Relaxed structures: Pm-3m RbCaF3(110) on I-42d CuInSe2(101)

4 cells of RbCaF3(110) on 3 of CuInSe2(101), with [1-12] along [1-3-1]; the film is strained by +3.4% and −2.2% in the plane and −1.2% along its normal. The learned potential PET-MAD placed the film on the substrate, for up to three pairs of terminations. DFT then relaxed up to 6 Å on each side of the interface, with the rest of the substrate held and the rest of the film rigid, and the same atoms of each slab alone.

The interface (24 Ca, 30 Cu, 72 F, 30 In, 24 Rb and 60 Se atoms), relaxed in r2SCAN+rVV10:
240
Lattice="8.6791 6.4874 0 -8.6791 6.4874 0 0 0 57.6" pbc="T T F"
Se 1.609 2.059 6.857
Se -1.284 8.546 6.857
Se 4.502 8.546 6.857
Cu 0.001 0.68 7.631
Cu -2.892 7.167 7.631
Cu 2.894 7.167 7.631
Cu 0.295 3.376 8.226
Cu -2.598 9.863 8.226
Cu 3.188 9.863 8.226
Se -4.482 5.729 8.405
Se 1.304 5.729 8.405
Se 7.09 5.729 8.405
In -5.903 7.874 9.049
In -0.117 7.874 9.049
In 5.669 7.874 9.049
Se -1.355 3.284 9.864
Se -4.248 9.772 9.864
Se 1.538 9.772 9.864
In -2.915 5.309 10.453
In 2.871 5.309 10.453
In -0.022 11.796 10.453
Se -7.224 7.289 11.255
Se -1.438 7.289 11.255
Se 4.348 7.289 11.255
Cu 0 2.654 11.747
Cu -2.893 9.141 11.747
Cu 2.893 9.141 11.747
Se -4.514 4.598 12.394
Se 1.272 4.598 12.394
Se -1.621 11.085 12.394
Cu -5.786 6.542 13.042
Cu 0 6.542 13.042
Cu 5.786 6.542 13.042
Se -1.446 1.922 13.533
Se -4.34 8.409 13.533
Se 1.446 8.409 13.533
In -2.893 3.944 14.336
In 2.893 3.944 14.336
In 0 10.431 14.336
Se -7.058 5.888 14.984
Se -1.272 5.888 14.984
Se 4.514 5.888 14.984
In 0 1.345 15.631
In -2.893 7.833 15.631
In 2.893 7.833 15.631
Se -4.34 3.368 16.435
Se 1.446 3.368 16.435
Se -1.446 9.855 16.435
Cu -5.786 5.234 16.926
Cu 0 5.234 16.926
Cu 5.786 5.234 16.926
Se -4.514 7.178 17.573
Se 1.272 7.178 17.573
Se 7.058 7.178 17.573
Cu -2.893 2.635 18.221
Cu 2.893 2.635 18.221
Cu 0 9.123 18.221
Se -1.447 4.502 18.712
Se 4.34 4.502 18.712
Se 1.446 10.989 18.712
In 0 0.037 19.515
In -2.893 6.524 19.515
In 2.893 6.524 19.515
Se 1.621 1.981 20.163
Se -1.272 8.469 20.163
Se 4.514 8.469 20.163
In 0 3.926 20.81
In -2.893 10.413 20.81
In 2.893 10.413 20.81
Se -4.34 5.948 21.614
Se 1.447 5.948 21.614
Se 7.233 5.948 21.614
Cu -5.786 7.814 22.105
Cu 0 7.814 22.105
Cu 5.786 7.814 22.105
Se -1.621 3.271 22.752
Se 4.165 3.271 22.752
Se 1.272 9.759 22.752
Cu -2.893 5.216 23.4
Cu 2.893 5.216 23.4
Cu 0 11.703 23.4
Se -7.233 7.082 23.89
Se -1.446 7.082 23.89
Se 4.339 7.082 23.89
In 0 2.617 24.694
In -2.893 9.104 24.694
In 2.893 9.104 24.694
Se -4.165 4.561 25.342
Se 1.621 4.561 25.342
Se -1.272 11.049 25.342
In -5.786 6.506 25.989
In 0 6.506 25.989
In 5.786 6.506 25.989
Se -1.469 2.046 26.781
Se -4.351 8.53 26.794
Se 1.465 8.511 26.815
Cu -2.962 3.878 27.332
Cu 2.846 3.883 27.306
Cu 0.009 10.374 27.271
Se -7.384 5.824 27.933
Se -1.616 5.819 27.897
Se 4.12 5.854 27.885
Cu -0.096 1.202 28.552
Cu -2.928 7.716 28.559
Cu 2.872 7.788 28.656
Se 1.32 3.14 29.031
Se -1.525 9.656 29.002
Se 4.373 9.604 29.174
In 5.813 5.298 29.768
In -5.72 5.197 29.855
In 0.013 5.264 29.856
Se -4.07 7.082 30.572
Se 1.671 7.106 30.649
Se 7.453 7.085 30.56
In 3.133 2.645 30.775
In 0.143 9.136 30.88
In -2.741 2.581 31.297
Se 4.219 4.758 31.747
Se -1.631 4.889 31.804
Se 1.423 11.135 31.907
F -1.006 8.607 32.624
F 4.299 8.816 32.644
F 2.546 2.055 32.758
F -1.716 1.898 33.221
Rb 0.745 0.687 34.21
Rb 0.913 6.794 34.206
Rb -3.37 6.974 34.205
Ca 3.154 10.049 34.198
Ca 3.132 3.578 34.292
Ca -1.137 10.034 34.316
Ca -1.294 3.671 34.419
Rb 5.254 6.759 34.4
F 0.928 3.688 34.562
F -3.339 10.045 34.648
F -3.449 4.176 34.692
F 1.004 9.557 34.675
F -1.078 11.896 35.538
F -5.882 5.343 35.564
F 3.058 5.367 35.605
F -1.102 5.523 35.596
F -5.562 8.485 35.816
F 3.396 8.455 35.762
F -1.341 8.528 35.88
F -1.29 2.151 36.032
Ca -5.598 6.791 37.274
Ca -1.234 6.844 37.337
Ca 3.118 6.83 37.307
Ca 7.451 6.822 37.329
Rb 0.951 3.535 37.412
Rb -3.421 3.608 37.427
F 5.286 6.602 37.382
F -3.42 6.702 37.353
F 0.951 6.916 37.388
Rb -3.418 10.022 37.427
Rb 0.967 10.039 37.388
F -7.752 6.908 37.471
F -1.233 1.947 38.87
F -5.573 5.191 38.87
F -1.233 5.191 38.87
F 3.106 5.191 38.87
F -5.573 8.434 38.87
F -1.234 8.434 38.87
F 3.106 8.434 38.87
F -1.234 11.678 38.87
F -3.403 3.569 40.42
Ca -1.234 3.569 40.42
F 0.936 3.569 40.42
Ca 3.106 3.569 40.42
Rb -7.743 6.813 40.42
Rb -3.403 6.813 40.42
Rb 0.936 6.813 40.42
Rb 5.276 6.813 40.42
F -3.403 10.056 40.42
Ca -1.233 10.056 40.42
F 0.936 10.056 40.42
Ca 3.106 10.056 40.42
F -1.233 1.947 41.97
F -5.573 5.191 41.97
F -1.233 5.191 41.97
F 3.106 5.191 41.97
F -5.573 8.434 41.97
F -1.234 8.434 41.97
F 3.106 8.434 41.97
F -1.234 11.678 41.97
Rb -3.403 3.569 43.52
Rb 0.936 3.569 43.52
F -7.743 6.813 43.52
Ca -5.573 6.813 43.52
F -3.403 6.813 43.52
Ca -1.233 6.813 43.52
F 0.936 6.813 43.52
Ca 3.106 6.813 43.52
F 5.276 6.813 43.52
Ca 7.445 6.813 43.52
Rb -3.403 10.056 43.52
Rb 0.936 10.056 43.52
F -1.233 1.947 45.07
F -5.573 5.191 45.07
F -1.233 5.191 45.07
F 3.106 5.191 45.07
F -5.573 8.434 45.07
F -1.234 8.434 45.07
F 3.106 8.434 45.07
F -1.234 11.678 45.07
F -3.402 3.518 46.627
F 0.938 3.518 46.627
Ca -1.231 3.585 46.646
Ca 3.108 3.585 46.646
Rb -7.743 6.855 46.554
Rb -3.403 6.855 46.554
Rb 0.936 6.855 46.554
Rb 5.276 6.855 46.554
F -3.402 10.005 46.627
F 0.938 10.005 46.627
Ca -1.231 10.072 46.646
Ca 3.108 10.072 46.646
F -5.58 5.442 47.931
F -1.24 5.442 47.931
F 3.1 5.442 47.931
F -1.24 11.93 47.931
F -1.233 2.051 48.332
F -5.572 8.539 48.332
F -1.233 8.539 48.332
F 3.107 8.539 48.332
Rb -3.4 3.557 49.682
Rb 0.94 3.557 49.682
Ca -5.567 6.704 49.717
Ca -1.228 6.704 49.717
Ca 3.112 6.704 49.717
Ca 7.451 6.704 49.717
Rb -3.399 10.044 49.682
Rb 0.94 10.044 49.682
F -7.739 7.188 49.937
F -3.399 7.188 49.937
F 0.941 7.188 49.937
F 5.28 7.188 49.937
F -5.568 4.808 50.73
F -1.229 4.808 50.73
F 3.111 4.808 50.73
F -1.229 11.295 50.73

The strained slab of Pm-3m RbCaF3(110) alone (24 Ca, 72 F and 24 Rb atoms), relaxed in r2SCAN+rVV10:
120
Lattice="8.6791 6.4874 0 -8.6791 6.4874 0 0 0 30.72" pbc="T T F"
F -1.237 1.552 6.622
F -5.574 8.038 6.62
F -1.24 8.034 6.625
F 3.104 8.034 6.625
F 0.931 10.381 7.448
F -3.409 3.873 7.483
F 0.934 3.887 7.463
F -3.405 10.368 7.476
Ca -1.235 3.436 7.636
Ca 3.102 3.435 7.635
Rb -7.745 6.791 7.638
Rb -3.41 6.782 7.64
Rb 0.932 6.787 7.645
Rb 5.275 6.786 7.636
Ca -1.234 9.921 7.634
Ca 3.096 9.921 7.635
F -5.583 5.278 9.013
F -1.237 5.282 9.009
F 3.107 5.276 9.016
F -1.237 11.763 9.018
F -1.223 2.182 9.424
F -5.582 8.666 9.422
F -1.225 8.669 9.425
F 3.072 8.669 9.425
F -7.747 6.714 10.728
F -3.408 6.718 10.711
F 0.931 6.701 10.726
F 5.271 6.739 10.707
Ca -5.578 6.811 10.699
Ca -1.238 6.811 10.699
Ca 3.098 6.811 10.698
Ca 7.442 6.812 10.698
Rb -3.413 3.621 10.782
Rb 0.932 3.632 10.788
Rb -3.406 10.125 10.773
Rb 0.929 10.126 10.789
F -1.238 1.927 12.269
F -5.578 5.171 12.269
F -1.238 5.171 12.269
F 3.101 5.171 12.269
F -5.578 8.414 12.269
F -1.238 8.414 12.269
F 3.101 8.414 12.269
F -1.238 11.658 12.269
F -3.408 3.549 13.819
Ca -1.238 3.549 13.819
F 0.931 3.549 13.819
Ca 3.101 3.549 13.819
Rb -7.748 6.793 13.819
Rb -3.408 6.793 13.819
Rb 0.931 6.793 13.819
Rb 5.271 6.793 13.819
F -3.408 10.036 13.819
Ca -1.238 10.036 13.819
F 0.931 10.036 13.819
Ca 3.101 10.036 13.819
F -1.238 1.927 15.368
F -5.578 5.171 15.368
F -1.238 5.171 15.368
F 3.101 5.171 15.368
F -5.578 8.414 15.368
F -1.238 8.414 15.368
F 3.101 8.414 15.368
F -1.238 11.658 15.368
Rb -3.408 3.549 16.918
Rb 0.931 3.549 16.918
F -7.748 6.793 16.918
Ca -5.578 6.793 16.918
F -3.408 6.793 16.918
Ca -1.238 6.793 16.918
F 0.931 6.793 16.918
Ca 3.101 6.793 16.918
F 5.271 6.793 16.918
Ca 7.44 6.793 16.918
Rb -3.408 10.036 16.918
Rb 0.931 10.036 16.918
F -1.238 1.927 18.468
F -5.578 5.171 18.468
F -1.238 5.171 18.468
F 3.101 5.171 18.468
F -5.578 8.414 18.468
F -1.238 8.414 18.468
F 3.101 8.414 18.468
F -1.238 11.658 18.468
F -3.407 3.498 20.026
F 0.933 3.498 20.026
Ca -1.236 3.565 20.044
Ca 3.103 3.565 20.044
Rb -7.748 6.835 19.953
Rb -3.408 6.835 19.953
Rb 0.931 6.835 19.953
Rb 5.271 6.835 19.953
F -3.407 9.985 20.026
F 0.933 9.985 20.026
Ca -1.236 10.052 20.044
Ca 3.103 10.052 20.044
F -5.584 5.422 21.33
F -1.245 5.422 21.33
F 3.095 5.422 21.33
F -1.245 11.91 21.33
F -1.238 2.031 21.731
F -5.577 8.519 21.731
F -1.238 8.519 21.731
F 3.102 8.519 21.731
Rb -3.404 3.537 23.08
Rb 0.935 3.537 23.08
Ca -5.572 6.684 23.116
Ca -1.233 6.684 23.116
Ca 3.107 6.684 23.116
Ca 7.446 6.684 23.116
Rb -3.404 10.025 23.08
Rb 0.935 10.025 23.08
F -7.743 7.168 23.335
F -3.404 7.168 23.335
F 0.936 7.168 23.335
F 5.275 7.168 23.335
F -5.573 4.788 24.128
F -1.234 4.788 24.128
F 3.106 4.788 24.128
F -1.234 11.275 24.128

The interface (24 Ca, 30 Cu, 72 F, 30 In, 24 Rb and 60 Se atoms), relaxed in r2SCAN+rVV10:
240
Lattice="8.6791 6.4874 0 -8.6791 6.4874 0 0 0 57.6" pbc="T T F"
Se -4.401 5.8 6.875
Se 1.385 5.8 6.875
Se 7.171 5.8 6.875
Se -1.185 3.359 8.044
Se -4.078 9.846 8.044
Se 1.708 9.846 8.044
In -5.349 7.661 8.251
In 0.437 7.661 8.251
In 6.223 7.661 8.251
In -2.87 5.156 8.818
In 2.916 5.156 8.818
In 0.023 11.643 8.818
Se -7.359 7.267 9.779
Se -1.573 7.267 9.779
Se 4.214 7.267 9.779
Cu -0.144 2.715 10.101
Cu -3.037 9.202 10.101
Cu 2.749 9.202 10.101
Se -4.494 4.567 10.813
Se 1.292 4.567 10.813
Se -1.601 11.055 10.813
Cu -5.768 6.517 11.442
Cu 0.018 6.517 11.442
Cu 5.804 6.517 11.442
Se -1.458 1.921 11.97
Se -4.351 8.408 11.97
Se 1.434 8.408 11.97
In -2.893 3.944 12.764
In 2.893 3.944 12.764
In 0 10.431 12.764
Se -7.058 5.888 13.412
Se -1.272 5.888 13.412
Se 4.514 5.888 13.412
In 0 1.345 14.059
In -2.893 7.833 14.059
In 2.893 7.833 14.059
Se -4.34 3.368 14.863
Se 1.446 3.368 14.863
Se -1.446 9.855 14.863
Cu -5.786 5.234 15.354
Cu 0 5.234 15.354
Cu 5.786 5.234 15.354
Se -4.514 7.178 16.001
Se 1.272 7.178 16.001
Se 7.058 7.178 16.001
Cu -2.893 2.635 16.648
Cu 2.893 2.635 16.648
Cu 0 9.123 16.648
Se -1.447 4.502 17.139
Se 4.34 4.502 17.139
Se 1.446 10.989 17.139
In 0 0.037 17.943
In -2.893 6.524 17.943
In 2.893 6.524 17.943
Se 1.621 1.981 18.59
Se -1.272 8.469 18.59
Se 4.514 8.469 18.59
In 0 3.926 19.238
In -2.893 10.413 19.238
In 2.893 10.413 19.238
Se -4.34 5.948 20.042
Se 1.447 5.948 20.042
Se 7.233 5.948 20.042
Cu -5.786 7.814 20.533
Cu 0 7.814 20.533
Cu 5.786 7.814 20.533
Se -1.621 3.271 21.18
Se 4.165 3.271 21.18
Se 1.272 9.759 21.18
Cu -2.893 5.216 21.827
Cu 2.893 5.216 21.827
Cu 0 11.703 21.827
Se -7.233 7.082 22.318
Se -1.446 7.082 22.318
Se 4.339 7.082 22.318
In 0 2.617 23.122
In -2.893 9.104 23.122
In 2.893 9.104 23.122
Se -4.165 4.561 23.769
Se 1.621 4.561 23.769
Se -1.272 11.049 23.769
In -5.786 6.506 24.417
In 0 6.506 24.417
In 5.786 6.506 24.417
Se -1.446 2.041 25.221
Se -4.339 8.528 25.221
Se 1.447 8.528 25.221
Cu -2.893 3.907 25.712
Cu 2.893 3.907 25.712
Cu 0 10.395 25.712
Se -7.407 5.852 26.359
Se -1.621 5.852 26.359
Se 4.165 5.851 26.359
Cu -2.887 7.804 27.006
Cu 2.897 7.792 26.988
Cu -0.082 1.25 27.079
Se 1.38 3.147 27.444
Se 4.392 9.601 27.49
Se -1.442 9.675 27.487
In -5.714 5.16 28.228
In -0.019 5.166 28.293
In 5.818 5.221 28.278
Se -4.242 7.214 28.919
Se 1.53 7.189 28.879
Se 7.474 7.075 29.131
In 2.696 2.56 29.613
In -0.027 9.156 29.619
In -2.905 2.537 29.655
Se 4.164 4.644 30.211
Se -1.637 4.763 30.308
Cu 3.215 6.793 30.406
Se 1.57 11.116 30.35
Cu -2.557 6.963 30.518
Cu -8.441 6.496 31.023
Cu 0.17 3.862 31.377
Cu -2.795 10.332 31.548
Cu 3.392 10.313 31.49
Se 4.45 8.243 31.73
Se -1.376 8.564 31.735
Se 1.393 1.957 31.761
F -4.238 5.068 32.802
F -0.007 11.806 32.924
F 0.381 5.174 33.001
F 5.174 4.982 33.109
Ca -4.032 3.396 34.247
Rb 2.537 6.484 34.185
Ca 0.179 9.923 34.169
Ca 0.395 3.422 34.342
Rb -6.282 6.305 34.255
Rb -1.864 6.366 34.312
Rb 6.821 6.736 34.287
F 2.41 9.918 34.288
F -1.826 3.219 34.375
Ca -3.986 9.828 34.439
F 2.543 3.695 34.689
F -1.865 9.431 34.804
F -4.247 7.866 35.446
F 0.512 8.056 35.506
F 0.437 1.577 35.588
F 4.54 8.103 35.606
F -3.968 4.841 35.909
F 0.262 11.359 35.877
F 4.817 4.838 36.026
F 0.121 4.863 35.975
Ca -8.363 6.627 37.303
Ca -4.041 6.625 37.299
Ca 4.652 6.639 37.316
Ca 0.306 6.664 37.278
F -1.87 6.808 37.327
F 6.826 6.826 37.347
Rb 2.453 9.879 37.297
Rb -1.879 3.367 37.394
F -6.204 6.522 37.418
F 2.479 6.544 37.369
Rb 2.454 3.488 37.46
Rb -1.805 9.913 37.479
F 0.309 1.786 38.865
F -4.031 5.029 38.865
F 0.309 5.029 38.865
F 4.648 5.03 38.865
F -4.031 8.273 38.865
F 0.309 8.273 38.865
F 4.648 8.273 38.865
F 0.309 11.517 38.865
Ca -4.031 3.408 40.415
F -1.861 3.408 40.415
Ca 0.309 3.408 40.415
F 2.479 3.408 40.415
Rb -6.2 6.651 40.415
Rb -1.861 6.651 40.415
Rb 2.479 6.651 40.415
Rb 6.818 6.651 40.415
Ca -4.031 9.895 40.415
F -1.861 9.895 40.415
Ca 0.309 9.895 40.415
F 2.479 9.895 40.415
F 0.309 1.786 41.964
F -4.031 5.029 41.964
F 0.309 5.029 41.964
F 4.648 5.03 41.964
F -4.031 8.273 41.964
F 0.309 8.273 41.964
F 4.648 8.273 41.964
F 0.309 11.517 41.964
Rb -1.861 3.408 43.514
Rb 2.479 3.408 43.514
Ca -8.37 6.651 43.514
F -6.2 6.651 43.514
Ca -4.031 6.651 43.514
F -1.861 6.651 43.514
Ca 0.309 6.651 43.514
F 2.479 6.651 43.514
Ca 4.648 6.651 43.514
F 6.818 6.651 43.514
Rb -1.861 9.895 43.514
Rb 2.479 9.895 43.514
F 0.309 1.786 45.064
F -4.031 5.029 45.064
F 0.309 5.029 45.064
F 4.648 5.03 45.064
F -4.031 8.273 45.064
F 0.309 8.273 45.064
F 4.648 8.273 45.064
F 0.309 11.517 45.064
Rb -6.2 6.609 46.549
Rb -1.861 6.609 46.549
Rb 2.479 6.609 46.549
Rb 6.818 6.609 46.549
Ca -4.028 3.392 46.64
Ca 0.311 3.392 46.64
F -1.859 3.458 46.622
F 2.48 3.458 46.622
Ca -4.029 9.879 46.64
F -1.859 9.946 46.622
Ca 0.311 9.879 46.64
F 2.48 9.946 46.622
F 0.302 1.534 47.926
F -4.037 8.022 47.926
F 0.302 8.022 47.926
F 4.642 8.022 47.926
F -4.03 4.925 48.327
F 0.31 4.925 48.327
F 4.649 4.925 48.327
F 0.31 11.413 48.327
Ca 0.315 0.272 49.712
Rb -1.857 3.419 49.676
Rb 2.482 3.419 49.676
Ca -4.025 6.76 49.712
Ca 0.315 6.76 49.712
Ca 4.654 6.76 49.712
Rb -1.857 9.907 49.676
Rb 2.482 9.907 49.676
F -6.196 6.276 49.931
F -1.857 6.276 49.931
F 2.483 6.276 49.931
F 6.823 6.276 49.931
F 0.313 2.168 50.724
F -4.026 8.656 50.724
F 0.313 8.656 50.724
F 4.653 8.656 50.724
